Relaxed surfaces of Sc2ZrN3 (Immm)

Miller indices refer to the conventional cell with roughly a = 3.2 Å, b = 4.5 Å, c = 9.6 Å. A slab's termination, or an adsorbate's site, needn't be the most stable one. Unless it was free, the lattice is the bulk crystal's, which may come from another functional.

A (103) slab (15 N, 10 Sc and 5 Zr atoms), relaxed in PBEsol:
30
Lattice="4.4879 0 0 -2.244 6.7416 0 0 0 24.0031" pbc="T T F"
N 2.244 2.261 7.539
N 0 4.49 7.517
N 2.244 6.72 7.531
Sc 2.244 0.002 7.601
Sc 0 2.229 7.59
Zr 2.244 4.505 7.605
N 0 2.238 9.731
N 2.244 4.496 9.697
N 0 6.738 9.727
Sc 0 0.001 9.781
Zr 2.244 2.225 9.794
Sc 0 4.503 9.796
Sc 0 2.256 12.007
N 2.244 2.254 12.012
N 0 4.483 11.991
Sc 2.244 4.48 11.996
Zr 0 6.739 12.002
N 2.244 6.739 12.002
Sc 2.244 2.233 14.207
Zr 0 4.511 14.209
Sc 2.244 6.735 14.222
N 0 2.241 14.306
N 2.244 4.498 14.272
N 0 6.74 14.276
Zr 0 2.231 16.398
Sc 2.244 4.507 16.413
Sc 0 6.734 16.402
N 0 0.016 16.473
N 2.244 2.247 16.486
N 0 4.476 16.464

A (010) slab (15 N, 10 Sc and 5 Zr atoms), relaxed in PBEsol:
30
Lattice="3.1786 0 0 0 9.5321 0 0 0 23.9759" pbc="T T F"
N 1.589 1.564 7.513
N 1.589 4.766 7.537
N 1.589 7.968 7.513
Zr 0 0 7.627
Sc 0 3.189 7.573
Sc 0 6.343 7.573
N 0 0 9.709
N 0 3.175 9.712
N 0 6.358 9.712
Sc 1.589 1.621 9.783
Zr 1.589 4.766 9.774
Sc 1.589 7.911 9.783
Zr 0 0 11.988
N 1.589 1.595 11.988
Sc 0 3.168 11.988
N 1.589 4.766 11.988
Sc 0 6.364 11.988
N 1.589 7.937 11.988
Sc 1.589 1.621 14.193
Zr 1.589 4.766 14.202
Sc 1.589 7.911 14.193
N 0 0 14.267
N 0 3.175 14.264
N 0 6.358 14.264
Zr 0 0 16.349
Sc 0 3.189 16.402
N 1.589 4.766 16.438
Sc 0 6.343 16.402
N 1.589 1.564 16.463
N 1.589 7.968 16.463

A (105) slab (21 N, 14 Sc and 7 Zr atoms), relaxed in PBEsol:
42
Lattice="4.4879 0 0 -2.244 9.2663 0 0 0 25.9168" pbc="T T F"
N 2.242 1.838 7.545
Sc 0.001 1.878 7.569
N 0 3.864 8.073
Zr 2.244 3.887 8.189
N 2.244 6.015 8.64
Sc 0 6.002 8.732
N 0 8.127 9.197
Sc 2.244 8.064 9.237
Zr 2.244 0.993 9.55
N 0 1.064 9.531
N 2.244 3.287 10.19
Sc 0 3.286 10.291
N 0 5.45 10.772
Sc 2.244 5.451 10.849
N 2.244 7.637 11.325
Zr 0 7.625 11.39
N 2.244 0.543 11.828
Sc 0 0.551 11.87
N 0 2.696 12.373
Sc 2.244 2.694 12.369
Zr 0 4.903 12.958
N 2.244 4.903 12.958
N 0 7.11 13.544
Sc 2.244 7.111 13.548
Sc 0 9.255 14.047
N 2.244 9.262 14.089
Zr 0 2.181 14.527
N 2.244 2.168 14.591
N 0 4.355 15.144
Sc 2.244 4.355 15.068
Sc 0 6.519 15.626
N 2.244 6.519 15.726
N 0 8.742 16.385
Zr 2.244 8.813 16.367
N 0 1.679 16.72
Sc 2.244 1.742 16.679
Sc 0 3.804 17.185
N 2.244 3.79 17.277
Zr 2.244 5.918 17.728
N 0 5.942 17.843
Sc -0.001 7.927 18.347
N 2.246 7.968 18.371
